Relaxed crystal structures

Hg2(BF4)F3 (R-3m), relaxed in HSE06+D3:
{"group": "R-3m", "cell": {"a": 7.557, "c": 18.892}, "sites": [["Hg", "3a", 0, 0, 0], ["Hg", "9e", 0.5, 0, 0], ["B", "6c", 0, 0, 0.202], ["F", "6c", 0, 0, 0.1293], ["F", "18h", 0.1785, 0.8215, 0.0385], ["F", "18h", 0.7664, 0.2336, 0.1041]]}

Hg2(BF4)F3 (R-3), relaxed in HSE06+D3:
{"group": "R-3", "cell": {"a": 7.753, "c": 19.255}, "sites": [["Hg", "3a", 0, 0, 0], ["Hg", "9e", 0.5, 0, 0], ["B", "6c", 0, 0, 0.1934], ["F", "6c", 0, 0, 0.121], ["F", "18f", 0.2078, 0.8531, 0.0327], ["F", "18f", 0.6607, 0.161, 0.1153]]}

Hg2(BF4)F3 (C2/m), relaxed in HSE06+D3:
{"group": "C2/m", "cell": {"a": 12.964, "b": 8.163, "c": 8.073, "beta": 127.62}, "sites": [["Hg", "2a", 0, 0, 0], ["Hg", "2b", 0, 0.5, 0], ["Hg", "4f", 0.25, 0.25, 0.5], ["B", "4i", 0.2066, 0, 0.7997], ["F", "4i", 0.1085, 0, 0.818], ["F", "4i", 0.1549, 0, 0.5864], ["F", "4i", 0.1841, 0, 0.2635], ["F", "8j", 0.065, 0.3117, 0.2532], ["F", "8j", 0.2135, 0.3614, 0.1078]]}

Hg3(BF4)2F4 (P-1), relaxed in HSE06+D3:
{"group": "P-1", "cell": {"a": 6.729, "b": 7.011, "c": 7.257, "alpha": 70.2, "beta": 77.08, "gamma": 118.87}, "sites": [["Hg", "1a", 0, 0, 0], ["Hg", "2i", 0.2913, 0.6, 0.0299], ["B", "2i", 0.1974, 0.8615, 0.3944], ["F", "2i", 0.6151, 0.6582, 0.0751], ["F", "2i", 0.9315, 0.2668, 0.0394], ["F", "2i", 0.1036, 0.6637, 0.603], ["F", "2i", 0.3463, 0.855, 0.2298], ["F", "2i", 0.3543, 0.0979, 0.3718], ["F", "2i", -0.0103, 0.8349, 0.3611]]}

Hg3(BF4)2F4 (P-3c1), relaxed in HSE06+D3:
{"group": "P-3c1", "cell": {"a": 6.881, "c": 11.695}, "sites": [["Hg", "6f", 0.3219, 0, 0.25], ["B", "4d", "2/3", "1/3", 0.4823], ["F", "2a", 0, 0, 0.25], ["F", "6f", 0.6285, 0, 0.25], ["F", "4d", "2/3", "1/3", 0.6017], ["F", "12g", 0.4559, 0.1686, 0.443]]}

Hg3(BF4)2F4 (R-3), relaxed in HSE06+D3:
{"group": "R-3", "cell": {"a": 6.779, "c": 35.008}, "sites": [["Hg", "18f", 0.3002, 0.9812, 0.4195], ["B", "6c", 0, 0, 0.1621], ["B", "6c", 0, 0, 0.6745], ["F", "6c", 0, 0, 0.4421], ["F", "18f", 0.6373, 0.0219, 0.4144], ["F", "6c", 0, 0, 0.2029], ["F", "6c", 0, 0, 0.6343], ["F", "18f", 0.4535, 0.1659, 0.483], ["F", "18f", 0.1293, 0.4839, 0.3542]]}

Hg3(BF4)2ClF3 (R-3), relaxed in HSE06+D3:
{"group": "R-3", "cell": {"a": 6.919, "c": 35.299}, "sites": [["Hg", "18f", 0.3088, 0.9847, 0.4183], ["B", "6c", 0, 0, 0.1638], ["B", "6c", 0, 0, 0.6741], ["Cl", "6c", 0, 0, 0.4516], ["F", "18f", 0.63, 0.0242, 0.4124], ["F", "6c", 0, 0, 0.2043], ["F", "6c", 0, 0, 0.6343], ["F", "18f", 0.4591, 0.168, 0.4847], ["F", "18f", 0.1358, 0.4841, 0.3537]]}

Hg3(BF4)2F4 (P63), relaxed in HSE06+D3:
{"group": "P6_3", "cell": {"a": 6.772, "c": 11.694}, "sites": [["Hg", "6c", 0.9668, 0.3153, 0.25], ["B", "2b", "1/3", "2/3", 0.4745], ["B", "2a", 0, 0, 0.0124], ["F", "2b", "2/3", "1/3", 0.3196], ["F", "6c", 0.3012, 0.3514, 0.2327], ["F", "2b", "1/3", "2/3", 0.5952], ["F", "2a", 0, 0, 0.8909], ["F", "6c", 0.1183, 0.5024, 0.4363], ["F", "6c", 0.7978, 0.8145, 0.0507]]}

Hg3(BF4)2F4 (C2/c), relaxed in HSE06+D3:
{"group": "C2/c", "cell": {"a": 12.205, "b": 6.773, "c": 13.283, "beta": 113.5}, "sites": [["Hg", "4a", 0, 0, 0], ["Hg", "8f", 0.3135, 1.002, 0.006], ["B", "8f", 0.127, 0.3594, 0.1963], ["F", "8f", 0.3667, 0.3087, 0.0349], ["F", "8f", 0.1545, 0.8033, 0.0197], ["F", "8f", 0.1356, 0.4284, 0.2971], ["F", "8f", 0.0475, 0.4793, 0.1117], ["F", "8f", 0.2372, 0.3668, 0.1881], ["F", "8f", 0.0834, 0.1654, 0.1801]]}
